Relaxed surfaces of ScHf3Si4 (Pm)

Miller indices refer to the conventional cell with roughly a = 7.6 Å, b = 3.7 Å, c = 5.3 Å, beta = 111.0°. A slab's termination, or an adsorbate's site, needn't be the most stable one. Unless it was free, the lattice is the bulk crystal's, which may come from another functional.

A (21-1) slab (15 Hf, 5 Sc and 20 Si atoms), relaxed in r2SCAN with the first 12 atoms held:
40
Lattice="6.4391 0 0 -0.0194 8.3383 0 0 0 26.0603" pbc="T T F"
Si 3.159 2.456 10.911
Si 6.365 6.606 10.92
Si 0.069 0.021 12.594
Si 3.281 4.191 12.595
Sc 5.39 2.496 12.758
Hf 2.161 6.652 12.766
Hf 2.153 1.622 13.308
Hf 5.348 5.805 13.287
Si 1.02 4.102 13.457
Si 4.227 8.252 13.467
Si 4.37 1.667 15.14
Si 1.143 5.837 15.142
Si 1.139 0.908 7.383
Si 4.388 5.033 7.402
Sc 3.17 7.538 7.676
Hf 6.41 3.36 7.795
Si 5.295 0.851 8.142
Si 2.059 4.993 8.12
Hf 3.186 2.564 8.254
Hf 6.391 6.69 8.28
Si 2.185 6.687 10.034
Si 5.416 2.513 10.072
Sc 1.096 0.847 10.18
Hf 4.309 5.006 10.195
Hf 1.063 4.169 10.707
Hf 4.285 8.32 10.745
Sc 3.227 4.131 15.334
Hf 0.011 8.297 15.333
Hf -0.002 3.263 15.876
Hf 3.207 7.459 15.864
Si 2.105 1.595 15.985
Si 5.318 5.766 15.983
Hf 4.324 1.555 17.792
Si 2.219 3.247 17.936
Sc 1.115 5.736 17.851
Si 5.436 7.452 17.923
Hf 1.121 0.748 18.252
Hf 4.345 4.903 18.252
Si 6.316 3.17 18.677
Si 3.154 7.399 18.671

A (210) slab (15 Hf, 5 Sc and 20 Si atoms), relaxed in r2SCAN with the first 12 atoms held:
40
Lattice="5.2623 0 0 2.5932 10.2038 0 0 0 26.0651" pbc="T T F"
Si 2.527 0.707 10.91
Si 6.459 5.824 10.925
Si 2.654 4.847 12.593
Si 6.579 9.948 12.593
Sc 3.926 2.459 12.767
Hf 2.592 7.551 12.756
Hf 1.273 0.401 13.289
Hf 5.184 5.519 13.306
Si 1.196 3.124 13.472
Si 5.12 8.212 13.456
Si 2.654 2.147 15.14
Si 6.579 7.249 15.14
Si 0.057 0.109 7.406
Si 4.014 5.158 7.38
Sc 3.898 7.824 7.681
Hf 5.241 2.73 7.795
Si 2.552 3.37 8.081
Si 6.485 8.504 8.175
Hf 2.604 0.694 8.267
Hf 6.564 5.752 8.271
Si 2.636 7.559 10.037
Si 3.952 2.452 10.067
Hf 5.268 0.052 10.189
Sc 3.927 5.161 10.182
Hf 1.283 3.103 10.719
Hf 5.199 8.227 10.733
Hf 2.582 4.848 15.322
Sc 6.494 9.947 15.347
Hf 5.184 2.815 15.887
Hf 3.859 7.895 15.859
Si 1.205 0.403 15.991
Si 5.146 5.496 15.975
Hf 2.534 2.173 17.806
Sc 6.478 7.29 17.843
Si 1.271 4.552 17.904
Si 5.205 9.687 17.965
Hf 3.862 5.232 18.222
Hf 5.213 0.158 18.272
Si 5.049 2.771 18.674
Si 3.751 7.901 18.679

A (001) slab (9 Hf, 3 Sc and 12 Si atoms), relaxed in r2SCAN with the first 8 atoms held:
24
Lattice="3.7109 0 0 0 7.4938 0 0 0 27.6892" pbc="T T F"
Hf 1.855 3.762 12.426
Hf 1.855 7.481 12.417
Si 0 1.864 13.066
Si 0 5.63 13.055
Si 1.855 1.877 14.622
Si 1.855 5.623 14.619
Hf 0 0.01 15.267
Sc 0 3.742 15.272
Hf 1.855 1.869 7.707
Hf 1.855 5.612 7.701
Si 0 3.748 7.845
Si 0 7.48 7.839
Si 1.855 3.744 9.718
Si 1.855 7.485 9.708
Sc 0 1.864 10.328
Hf 0 5.619 10.331
Hf 1.855 1.863 17.367
Hf 1.855 5.634 17.369
Si 0 0 17.947
Si 0 3.748 17.967
Si 1.855 0.01 19.642
Si 1.855 3.735 19.686
Hf 0 1.871 19.983
Sc 0 5.621 20.08

A (001) slab (9 Hf, 3 Sc and 12 Si atoms), relaxed in r2SCAN with the first 8 atoms held:
24
Lattice="3.7109 0 0 0 7.4938 0 0 0 28.1983" pbc="T T F"
Si 1.855 0.002 12.42
Si 1.855 3.748 12.417
Sc 0 1.868 13.07
Hf 0 5.629 13.064
Hf 1.855 3.762 15.14
Hf 1.855 7.481 15.132
Si 0 1.864 15.781
Si 0 5.63 15.77
Si 1.855 5.577 7.533
Si 1.855 1.913 7.552
Sc 0 7.491 7.989
Hf 0 3.751 8.116
Hf 1.855 1.888 10.248
Hf 1.855 5.609 10.231
Si 0 3.758 10.828
Si 0 7.484 10.81
Si 1.855 1.873 17.377
Si 1.855 5.625 17.365
Hf 0 0.002 17.934
Sc 0 3.75 17.949
Hf 1.855 1.863 20.131
Hf 1.855 5.63 20.117
Si 0 7.492 20.642
Si 0 3.748 20.651

A (012) slab (18 Hf, 6 Sc and 24 Si atoms), relaxed in r2SCAN with the first 16 atoms held:
48
Lattice="7.4938 0 0 1.8743 8.9029 0 0 0 25.9538" pbc="T T F"
Hf 3.739 5.401 11.599
Sc 7.5 5.398 11.604
Si 3.738 0.813 11.805
Si 7.504 0.807 11.814
Si 1.872 7.304 12.087
Si 5.62 7.305 12.084
Hf 1.887 2.712 12.298
Hf 5.606 2.707 12.305
Hf 3.739 8.494 13.649
Sc 7.5 8.491 13.653
Si 3.738 3.907 13.855
Si 7.504 3.9 13.864
Si 3.746 1.496 14.134
Si 7.491 1.494 14.136
Hf 1.887 5.806 14.348
Hf 5.606 5.801 14.355
Sc 1.88 8.156 7.515
Hf 5.613 8.12 7.628
Si 1.893 3.522 7.718
Si 5.602 3.499 7.735
Si 1.915 1.101 7.874
Si 5.577 1.087 7.895
Hf 3.771 5.414 8.284
Hf 7.468 5.415 8.294
Hf 3.738 2.293 9.521
Sc 7.501 2.271 9.478
Si 1.886 6.637 9.739
Si 5.61 6.612 9.786
Si 1.863 4.206 10.033
Si 5.629 4.189 10.051
Hf 3.759 8.527 10.246
Hf 7.482 8.512 10.258
Hf 1.866 2.691 15.689
Sc 5.624 2.675 15.71
Si 3.742 7.016 15.9
Si 7.503 7.009 15.921
Si 3.756 4.601 16.174
Si 7.481 4.592 16.18
Hf 3.747 0.001 16.468
Hf 7.496 0.022 16.452
Hf 1.866 5.76 17.689
Sc 5.629 5.774 17.746
Si 1.87 1.17 18.029
Si 5.628 1.229 18.102
Si 3.724 7.684 18.202
Si 7.518 7.71 18.231
Hf 3.644 3.046 18.298
Hf 7.598 3.05 18.312

A (21-2) slab (15 Hf, 5 Sc and 20 Si atoms), relaxed in r2SCAN with the first 12 atoms held:
40
Lattice="7.4671 0 0 -1.8275 8.9127 0 0 0 23.989" pbc="T T F"
Hf 5.579 1.128 10.325
Sc 0.946 5.587 10.321
Hf 0.884 2.489 11.63
Hf 3.719 6.959 11.609
Si 7.36 0 12.021
Si 3.749 2.261 11.972
Si 2.734 4.459 12.018
Si -0.899 6.719 11.97
Hf 5.579 4.218 12.38
Sc 0.946 8.677 12.375
Hf 5.546 1.136 13.664
Hf 0.884 5.579 13.684
Hf 3.9 0.758 7.714
Si 1.966 4.991 7.723
Hf -0.812 5.249 7.717
Si 6.608 0.487 7.754
Si 5.686 2.734 7.767
Si 1.051 7.203 7.776
Sc 0.936 2.585 8.314
Hf 3.742 7.019 8.389
Hf 3.753 3.859 9.48
Hf -0.915 8.291 9.507
Si 2.702 1.397 9.947
Si 6.562 3.627 9.939
Si 5.515 5.837 9.978
Si 1.912 8.084 9.962
Si 0.961 0.881 14.013
Si -0.071 3.09 14.027
Si 3.758 5.338 14.058
Si 2.733 7.548 14.052
Sc 2.74 2.868 14.525
Hf 5.556 7.334 14.482
Hf 5.581 4.134 15.573
Hf 0.9 8.595 15.613
Si 0.748 3.998 16.19
Si -0.172 6.215 16.245
Si 3.615 8.468 16.202
Hf -0.181 1.48 16.283
Si 4.518 1.755 16.261
Sc 2.661 5.926 16.397

A (211) slab (15 Hf, 5 Sc and 20 Si atoms), relaxed in r2SCAN with the first 12 atoms held:
40
Lattice="6.4391 0 0 2.096 10.3367 0 0 0 23.9853" pbc="T T F"
Sc 1.07 1.197 10.322
Hf 2.118 6.355 10.311
Hf 3.167 3.467 11.619
Hf 4.229 8.613 11.609
Si 3.139 0.78 12.024
Si 5.4 1.645 11.965
Si 4.184 5.936 12.006
Si 6.446 6.814 11.964
Hf 6.418 4.124 12.365
Sc 7.467 9.303 12.377
Hf 1.028 1.237 13.673
Hf 2.091 6.382 13.663
Si 2.245 0.899 7.729
Hf 6.533 2.625 7.711
Si 3.268 6.13 7.737
Hf 7.533 7.814 7.699
Si 1.063 5.142 7.76
Si 2.139 10.273 7.773
Sc 3.14 3.369 8.309
Hf 4.199 8.542 8.383
Hf 4.311 0.492 9.497
Hf 5.326 5.692 9.483
Si 1.086 3.881 9.933
Si 5.237 3.012 9.952
Si 6.299 8.165 9.962
Si 2.144 9.051 9.954
Si 2.073 3.692 14.03
Si 4.328 4.588 14.039
Si 3.093 8.87 14.035
Si 5.38 9.747 14.021
Hf 4.257 1.899 14.469
Sc 5.282 7.082 14.524
Hf 6.476 4.183 15.56
Hf 7.497 9.387 15.608
Si 6.285 1.492 16.233
Si 2.055 2.423 16.178
Si 3.07 7.637 16.212
Si 7.336 6.654 16.259
Hf 4.121 10.093 16.287
Sc 3.142 4.921 16.382

A (212) slab (21 Hf, 7 Sc and 28 Si atoms), relaxed in r2SCAN with the first 20 atoms held:
56
Lattice="9.0981 0 0 4.5107 9.5339 0 0 0 25.9603" pbc="T T F"
Si 3.736 2.657 11.177
Si 5.989 7.411 11.16
Si 6.093 2.977 11.63
Si 8.346 7.746 11.629
Hf 7.57 5.19 12.144
Sc 5.315 0.434 12.155
Hf 10.583 3.753 12.234
Hf 12.848 8.494 12.229
Si 2.961 5.954 12.736
Si 0.708 1.201 12.753
Si 3.065 1.52 13.207
Si 5.319 6.289 13.205
Hf 4.543 3.734 13.721
Sc 6.798 8.511 13.731
Hf 7.555 2.297 13.811
Hf 9.821 7.037 13.806
Si 9.032 4.498 14.313
Si 11.29 9.278 14.329
Si 0.038 0.064 14.783
Si 2.292 4.832 14.782
Hf 8.393 3.186 7.768
Hf 10.644 7.96 7.767
Si 7.617 0.624 7.931
Si 9.863 5.418 7.911
Si 0.88 1.054 8.344
Si 3.135 5.873 8.356
Sc 2.2 3.311 9.041
Hf 4.448 8.097 9.098
Hf 5.408 1.783 9.227
Hf 7.638 6.566 9.208
Si 8.898 8.885 9.429
Si 6.663 4.119 9.463
Si 9.092 4.393 10.1
Si 11.351 9.165 10.123
Hf 10.571 6.609 10.549
Hf 2.263 0.414 10.627
Sc 8.333 1.846 10.558
Hf 4.507 5.213 10.602
Hf 1.524 2.283 15.321
Hf 4.534 0.866 15.411
Hf 6.804 5.6 15.398
Sc 3.766 7.056 15.36
Si 6.028 3.052 15.839
Si 8.266 7.818 15.844
Si 8.387 3.38 16.402
Si 10.634 8.159 16.428
Hf 7.487 0.89 16.752
Hf 3.882 4.117 16.82
Sc 9.788 5.657 16.83
Hf 6.108 8.909 16.868
Si 2.856 1.643 17.58
Si 5.132 6.406 17.614
Si 5.222 2.044 18.013
Si 7.479 6.835 18.034
Hf 8.946 9.053 18.191
Sc 6.732 4.248 18.285

A (10-1) slab (9 Hf, 3 Sc and 12 Si atoms), relaxed in r2SCAN with the first 8 atoms held:
24
Lattice="3.7109 0 0 0 7.4671 0 0 0 28.5123" pbc="T T F"
Si 0 0.107 12.435
Sc 0 4.694 12.861
Hf 1.855 1.921 13.174
Si 1.855 6.539 13.608
Si 0 2.906 14.899
Hf 0 0.061 15.333
Hf 1.855 4.756 15.666
Si 1.855 1.89 16.078
Si 0 1.82 7.414
Sc 0 6.487 7.882
Hf 1.855 3.707 8.32
Si 1.855 0.891 8.638
Si 0 4.748 9.946
Hf 0 1.886 10.392
Hf 1.855 6.585 10.709
Si 1.855 3.705 11.151
Si 0 5.761 17.364
Sc 0 2.863 17.813
Hf 1.855 0.094 18.141
Si 1.855 4.711 18.543
Si 0 1.081 19.896
Hf 0 5.69 20.232
Hf 1.855 2.955 20.543
Si 1.855 0.176 21.133

A (011) slab (12 Hf, 4 Sc and 16 Si atoms), relaxed in r2SCAN with the first 12 atoms held:
32
Lattice="6.4391 0 0 -2.1813 7.1693 0 0 0 26.8414" pbc="T T F"
Hf 5.348 1.64 11.552
Hf 4.272 5.2 11.557
Hf 2.161 2.607 11.788
Sc 1.07 6.206 11.791
Si 1.143 0.345 12.88
Si 0.05 3.93 12.879
Si 4.227 3.235 13.417
Si 3.139 6.839 13.424
Hf 3.209 0.989 14.514
Hf 2.133 4.55 14.519
Hf 0.022 1.956 14.75
Sc -1.069 5.555 14.753
Si 3.189 1.012 7.572
Hf 1.08 2.316 8.714
Hf -0.014 5.853 8.711
Sc 3.182 6.905 8.819
Hf 4.357 3.198 8.892
Si 2.205 4.569 9.788
Si 3.271 0.987 9.946
Si 0.979 0.31 10.452
Si -0.055 3.895 10.478
Si 4.352 3.296 15.898
Si 3.275 6.847 15.881
Si 2.085 2.598 16.365
Si 1.019 6.182 16.363
Hf 1.12 0.357 17.405
Hf 0.046 3.914 17.433
Hf 4.281 1.285 17.764
Sc 3.164 4.898 17.802
Si 0.918 6.173 18.713
Si 2.089 2.566 18.806
Si -0.087 1.907 19.231
